Relaxed structures from a DFT study of the reaction C (second layer) + Ge (top layer) → C (top layer) + Ge (second layer) (direct exchange between the top two layers; the two bonded atoms swap places directly, with no adatom or vacancy to help) on Cl-covered Ge(001)-2×1

They can include metastable forms and reference structures, such as a clean host or a free molecule. Learned potentials proposed many of the starting structures, and made any amorphous part.

A slab (CCl16Ge111H32), relaxed in r2SCAN+rVV10 with the first 64 atoms held:
160
Lattice="16.001 0 0 0 16.001 0 0 0 25" pbc="T T F"
H 2 0.829 6
H 6 0.829 6
H 10.001 0.829 6
H 14.001 0.829 6
H 2 3.171 6
H 6 3.171 6
H 10.001 3.171 6
H 14.001 3.171 6
H 2 4.829 6
H 6 4.829 6
H 10.001 4.829 6
H 14.001 4.829 6
H 2 7.171 6
H 6 7.171 6
H 10.001 7.171 6
H 14.001 7.171 6
H 2 8.83 6
H 6 8.83 6
H 10.001 8.83 6
H 14.001 8.83 6
H 2 11.172 6
H 6 11.172 6
H 10.001 11.172 6
H 14.001 11.172 6
H 2 12.83 6
H 6 12.83 6
H 10.001 12.83 6
H 14.001 12.83 6
H 2 15.172 6
H 6 15.172 6
H 10.001 15.172 6
H 14.001 15.172 6
Ge 2 2 7
Ge 6 2 7
Ge 10.001 2 7
Ge 14.001 2 7
Ge 2 6 7
Ge 6 6 7
Ge 10.001 6 7
Ge 14.001 6 7
Ge 2 10.001 7
Ge 6 10.001 7
Ge 10.001 10.001 7
Ge 14.001 10.001 7
Ge 2 14.001 7
Ge 6 14.001 7
Ge 10.001 14.001 7
Ge 14.001 14.001 7
Ge 0 2 8.414
Ge 4 2 8.414
Ge 8.001 2 8.414
Ge 12.001 2 8.414
Ge 0 6 8.414
Ge 4 6 8.414
Ge 8.001 6 8.414
Ge 12.001 6 8.414
Ge 0 10.001 8.414
Ge 4 10.001 8.414
Ge 8.001 10.001 8.414
Ge 12.001 10.001 8.414
Ge 0 14.001 8.414
Ge 4 14.001 8.414
Ge 8.001 14.001 8.414
Ge 12.001 14.001 8.414
Ge 4.029 0 9.827
Ge 7.972 0 9.826
Ge 12.018 0 9.832
Ge 15.968 0 9.826
Ge 4.037 4.007 9.835
Ge 7.959 3.999 9.816
Ge 12.032 3.998 9.821
Ge 15.968 4.005 9.832
Ge 4.019 8 9.812
Ge 7.971 8.001 9.812
Ge 12.055 8 9.797
Ge 15.982 8.001 9.823
Ge 4.037 11.993 9.835
Ge 7.959 12.002 9.817
Ge 12.032 12.002 9.821
Ge 15.968 11.996 9.832
Ge 9.989 3.974 11.131
Ge 10.028 8.001 11.097
Ge 9.99 12.028 11.13
Ge 1.997 0 11.161
Ge 9.988 0 11.181
Ge 2.001 4.004 11.164
Ge 2.004 8 11.164
Ge 2.001 11.997 11.164
Ge 6.005 0 11.318
Ge 13.993 0 11.318
Ge 6.014 4.025 11.341
Ge 13.99 4.012 11.33
Ge 5.987 8 11.285
Ge 14.008 8.001 11.304
Ge 6.015 11.976 11.341
Ge 13.99 11.989 11.33
Ge 10.028 5.993 12.445
Ge 10.03 10.009 12.445
Ge 1.996 2.001 12.537
Ge 2.008 6.003 12.544
Ge 2.008 9.998 12.544
Ge 1.996 14 12.536
Ge 9.987 2.009 12.551
Ge 9.987 13.992 12.552
Ge 6.005 2.009 12.774
Ge 13.991 2.004 12.778
Ge 13.983 6.028 12.788
Ge 6.036 6.055 12.796
Ge 6.036 9.946 12.795
Ge 13.983 9.973 12.788
Ge 6.006 13.992 12.774
Ge 13.991 13.998 12.777
Ge 8.2 6.248 14.03
Ge 8.201 9.754 14.031
Ge 0.087 2.001 14.083
Ge 3.909 2.001 14.076
Ge 11.899 2.011 14.092
Ge 8.083 2.071 14.107
Ge 0.089 6.007 14.084
Ge 3.924 6.013 14.092
Ge 11.852 6.027 14.065
Ge 0.089 9.994 14.084
Ge 3.925 9.989 14.091
Ge 11.852 9.976 14.067
Ge 8.083 13.93 14.108
Ge 0.087 13.999 14.083
Ge 3.91 14 14.076
Ge 11.899 13.99 14.094
C 8.732 8 14.965
Ge 10.848 8.001 15.177
Ge 0.739 -0.001 15.336
Ge 3.261 0 15.333
Ge 8.718 0 15.341
Ge 11.245 0.001 15.337
Ge 0.743 4.003 15.334
Ge 3.267 4.003 15.332
Ge 11.242 4.028 15.33
Ge 8.726 4.161 15.329
Ge 0.736 8 15.349
Ge 8.726 11.84 15.331
Ge 0.744 11.997 15.334
Ge 3.267 11.998 15.332
Ge 11.242 11.975 15.332
Ge 3.256 8.001 15.358
Cl 7.941 8 16.568
Cl 12.022 4.054 17.335
Cl 11.233 8.002 17.291
Cl 12.017 11.95 17.339
Cl 0.002 -0.001 17.356
Cl 4.003 0 17.351
Cl 8.007 -0.001 17.372
Cl 11.979 0.002 17.359
Cl 0.016 4.001 17.358
Cl 3.999 3.992 17.355
Cl 7.99 4.115 17.35
Cl 3.984 8.001 17.384
Cl 15.963 8 17.357
Cl 7.991 11.889 17.353
Cl 0.017 11.998 17.358
Cl 4 12.009 17.354

A slab (CCl16Ge111H32), relaxed in r2SCAN+rVV10 with the first 64 atoms held:
160
Lattice="16.001 0 0 0 16.001 0 0 0 25" pbc="T T F"
H 2 0.829 6
H 6 0.829 6
H 10.001 0.829 6
H 14.001 0.829 6
H 2 3.171 6
H 6 3.171 6
H 10.001 3.171 6
H 14.001 3.171 6
H 2 4.829 6
H 6 4.829 6
H 10.001 4.829 6
H 14.001 4.829 6
H 2 7.171 6
H 6 7.171 6
H 10.001 7.171 6
H 14.001 7.171 6
H 2 8.83 6
H 6 8.83 6
H 10.001 8.83 6
H 14.001 8.83 6
H 2 11.172 6
H 6 11.172 6
H 10.001 11.172 6
H 14.001 11.172 6
H 2 12.83 6
H 6 12.83 6
H 10.001 12.83 6
H 14.001 12.83 6
H 2 15.172 6
H 6 15.172 6
H 10.001 15.172 6
H 14.001 15.172 6
Ge 2 2 7
Ge 6 2 7
Ge 10.001 2 7
Ge 14.001 2 7
Ge 2 6 7
Ge 6 6 7
Ge 10.001 6 7
Ge 14.001 6 7
Ge 2 10.001 7
Ge 6 10.001 7
Ge 10.001 10.001 7
Ge 14.001 10.001 7
Ge 2 14.001 7
Ge 6 14.001 7
Ge 10.001 14.001 7
Ge 14.001 14.001 7
Ge 0 2 8.414
Ge 4 2 8.414
Ge 8.001 2 8.414
Ge 12.001 2 8.414
Ge 0 6 8.414
Ge 4 6 8.414
Ge 8.001 6 8.414
Ge 12.001 6 8.414
Ge 0 10.001 8.414
Ge 4 10.001 8.414
Ge 8.001 10.001 8.414
Ge 12.001 10.001 8.414
Ge 0 14.001 8.414
Ge 4 14.001 8.414
Ge 8.001 14.001 8.414
Ge 12.001 14.001 8.414
Ge 4.037 0.007 9.835
Ge 7.959 -0.001 9.817
Ge 15.968 0.005 9.832
Ge 4.019 4 9.812
Ge 7.971 4 9.812
Ge 12.055 4 9.797
Ge 15.982 4 9.823
Ge 4.037 7.993 9.835
Ge 7.959 8.002 9.817
Ge 12.032 8.002 9.821
Ge 15.968 7.996 9.832
Ge 4.028 12.001 9.827
Ge 7.972 12.001 9.826
Ge 12.018 12 9.832
Ge 15.968 12.001 9.826
Ge 12.032 15.999 9.821
Ge 10.028 4 11.097
Ge 9.99 8.027 11.131
Ge 9.99 15.974 11.13
Ge 2.001 0.004 11.164
Ge 2.004 4 11.164
Ge 2.001 7.997 11.164
Ge 1.997 12.001 11.161
Ge 9.988 12.001 11.181
Ge 6.015 0.025 11.341
Ge 13.99 0.012 11.33
Ge 5.986 4.001 11.285
Ge 14.008 4 11.304
Ge 6.014 7.976 11.341
Ge 13.99 7.989 11.33
Ge 6.005 12.001 11.318
Ge 13.993 12 11.318
Ge 10.03 1.992 12.445
Ge 10.028 6.007 12.445
Ge 2.008 2.003 12.544
Ge 2.008 5.998 12.544
Ge 1.996 10 12.537
Ge 1.996 14.001 12.537
Ge 9.987 9.992 12.552
Ge 9.987 14.009 12.552
Ge 13.984 2.028 12.788
Ge 6.036 2.056 12.795
Ge 6.036 5.946 12.795
Ge 13.983 5.973 12.788
Ge 6.005 9.992 12.774
Ge 13.991 9.997 12.778
Ge 6.006 14.01 12.774
Ge 13.991 14.004 12.777
Ge 8.201 2.246 14.03
Ge 8.2 5.753 14.03
Ge 0.089 2.006 14.084
Ge 3.924 2.013 14.091
Ge 11.853 2.025 14.066
Ge 0.089 5.994 14.084
Ge 3.924 5.989 14.092
Ge 11.851 5.974 14.066
Ge 8.083 9.929 14.107
Ge 0.087 9.998 14.083
Ge 3.909 10 14.076
Ge 11.899 9.99 14.093
Ge 0.087 14.002 14.083
Ge 3.91 14.002 14.076
Ge 11.899 14.012 14.094
Ge 8.083 14.072 14.108
C 8.731 3.999 14.964
Ge 10.848 4 15.177
Ge 0.744 0.003 15.335
Ge 3.267 0.004 15.332
Ge 11.242 0.027 15.331
Ge 8.726 0.16 15.33
Ge 0.736 4 15.348
Ge 8.726 7.839 15.329
Ge 0.744 7.997 15.335
Ge 3.267 7.998 15.332
Ge 11.242 7.974 15.33
Ge 0.739 12 15.336
Ge 3.261 12.001 15.333
Ge 8.718 12 15.341
Ge 11.245 12.001 15.337
Ge 3.256 4.001 15.358
Cl 7.94 4 16.567
Cl 12.017 0.053 17.338
Cl 11.232 4 17.291
Cl 7.989 7.885 17.35
Cl 12.022 7.948 17.335
Cl 0.017 0.001 17.359
Cl 7.99 0.112 17.352
Cl 3.985 4.002 17.383
Cl 15.961 3.999 17.355
Cl 0.018 7.999 17.36
Cl 3.998 8.01 17.355
Cl 0.001 12 17.356
Cl 4.003 12.001 17.351
Cl 8.007 12 17.372
Cl 11.979 12 17.36
Cl 3.999 15.994 17.355

A slab (CCl16Ge111H32), relaxed in r2SCAN+rVV10 with the first 64 atoms held:
160
Lattice="16.001 0 0 0 16.001 0 0 0 25" pbc="T T F"
H 2 0.829 6
H 6 0.829 6
H 10.001 0.829 6
H 14.001 0.829 6
H 2 3.171 6
H 6 3.171 6
H 10.001 3.171 6
H 14.001 3.171 6
H 2 4.829 6
H 6 4.829 6
H 10.001 4.829 6
H 14.001 4.829 6
H 2 7.171 6
H 6 7.171 6
H 10.001 7.171 6
H 14.001 7.171 6
H 2 8.83 6
H 6 8.83 6
H 10.001 8.83 6
H 14.001 8.83 6
H 2 11.172 6
H 6 11.172 6
H 10.001 11.172 6
H 14.001 11.172 6
H 2 12.83 6
H 6 12.83 6
H 10.001 12.83 6
H 14.001 12.83 6
H 2 15.172 6
H 6 15.172 6
H 10.001 15.172 6
H 14.001 15.172 6
Ge 2 2 7
Ge 6 2 7
Ge 10.001 2 7
Ge 14.001 2 7
Ge 2 6 7
Ge 6 6 7
Ge 10.001 6 7
Ge 14.001 6 7
Ge 2 10.001 7
Ge 6 10.001 7
Ge 10.001 10.001 7
Ge 14.001 10.001 7
Ge 2 14.001 7
Ge 6 14.001 7
Ge 10.001 14.001 7
Ge 14.001 14.001 7
Ge 0 2 8.414
Ge 4 2 8.414
Ge 8.001 2 8.414
Ge 12.001 2 8.414
Ge 0 6 8.414
Ge 4 6 8.414
Ge 8.001 6 8.414
Ge 12.001 6 8.414
Ge 0 10.001 8.414
Ge 4 10.001 8.414
Ge 8.001 10.001 8.414
Ge 12.001 10.001 8.414
Ge 0 14.001 8.414
Ge 4 14.001 8.414
Ge 8.001 14.001 8.414
Ge 12.001 14.001 8.414
Ge 15.96 0.002 9.83
Ge 4.055 4.015 9.837
Ge 7.972 3.994 9.807
Ge 12.026 4.012 9.831
Ge 15.992 4.004 9.829
Ge 4.055 7.985 9.837
Ge 7.971 8.007 9.807
Ge 12.026 7.988 9.831
Ge 15.993 7.997 9.829
Ge 4.011 12.005 9.814
Ge 7.962 12.004 9.815
Ge 12.027 12.004 9.821
Ge 15.96 11.999 9.83
Ge 4.011 15.997 9.813
Ge 7.962 15.998 9.815
Ge 12.027 15.997 9.821
Ge 9.992 12.021 11.14
Ge 9.992 15.981 11.14
Ge 1.99 0.002 11.16
Ge 2.028 4.009 11.171
Ge 9.978 4.009 11.155
Ge 2.029 7.992 11.171
Ge 9.978 7.992 11.155
Ge 1.99 11.999 11.16
Ge 13.985 0.007 11.329
Ge 6.045 4.031 11.337
Ge 14.009 3.998 11.302
Ge 6.044 7.97 11.337
Ge 14.009 8.003 11.302
Ge 5.981 12.014 11.287
Ge 13.985 11.993 11.33
Ge 5.981 15.988 11.287
Ge 1.999 2.001 12.537
Ge 9.991 1.984 12.485
Ge 1.999 9.999 12.537
Ge 9.991 10.017 12.484
Ge 1.982 14.001 12.533
Ge 9.977 14.001 12.543
Ge 2.129 6.001 12.566
Ge 9.855 6 12.57
Ge 5.967 1.987 12.714
Ge 14.025 6 12.742
Ge 5.967 10.013 12.715
Ge 13.977 2.02 12.788
Ge 13.977 9.98 12.789
Ge 5.985 14.001 12.757
Ge 13.978 14.001 12.783
Ge 6.348 6 12.873
C 8.209 6 13.839
Ge 8.056 2.085 13.971
Ge 11.897 6.001 14.028
Ge 8.056 9.917 13.97
Ge 0.088 2.009 14.08
Ge 3.912 2.002 14.08
Ge 11.853 2.028 14.081
Ge 0.145 5.999 14.054
Ge 4.103 6 14.137
Ge 0.088 9.991 14.08
Ge 3.912 10 14.08
Ge 11.852 9.974 14.082
Ge 0.076 14 14.084
Ge 3.896 14.001 14.068
Ge 8.064 14.001 14.091
Ge 11.878 14.001 14.095
Ge 8.594 4.306 14.937
Ge 8.593 7.694 14.935
Ge 0.735 0.004 15.332
Ge 3.257 -0.001 15.329
Ge 11.216 0.021 15.332
Ge 8.692 0.083 15.316
Ge 0.77 4.009 15.324
Ge 11.107 4.065 15.255
Ge 11.107 7.936 15.256
Ge 0.771 7.99 15.322
Ge 8.692 11.918 15.315
Ge 0.734 11.996 15.333
Ge 3.257 12.003 15.33
Ge 11.216 11.981 15.333
Ge 3.301 4.01 15.352
Ge 3.3 7.992 15.351
Cl 7.565 4.31 16.831
Cl 7.561 7.691 16.827
Cl 7.948 0.098 17.333
Cl 0 4.018 17.334
Cl 15.998 7.982 17.331
Cl 7.947 11.903 17.332
Cl 3.994 15.983 17.349
Cl 11.947 0.024 17.355
Cl 15.998 0.006 17.352
Cl 3.915 3.932 17.412
Cl 11.577 4.027 17.353
Cl 11.577 7.975 17.354
Cl 3.916 8.071 17.41
Cl 3.992 12.02 17.35
Cl 11.945 11.977 17.356
Cl 15.999 11.995 17.354
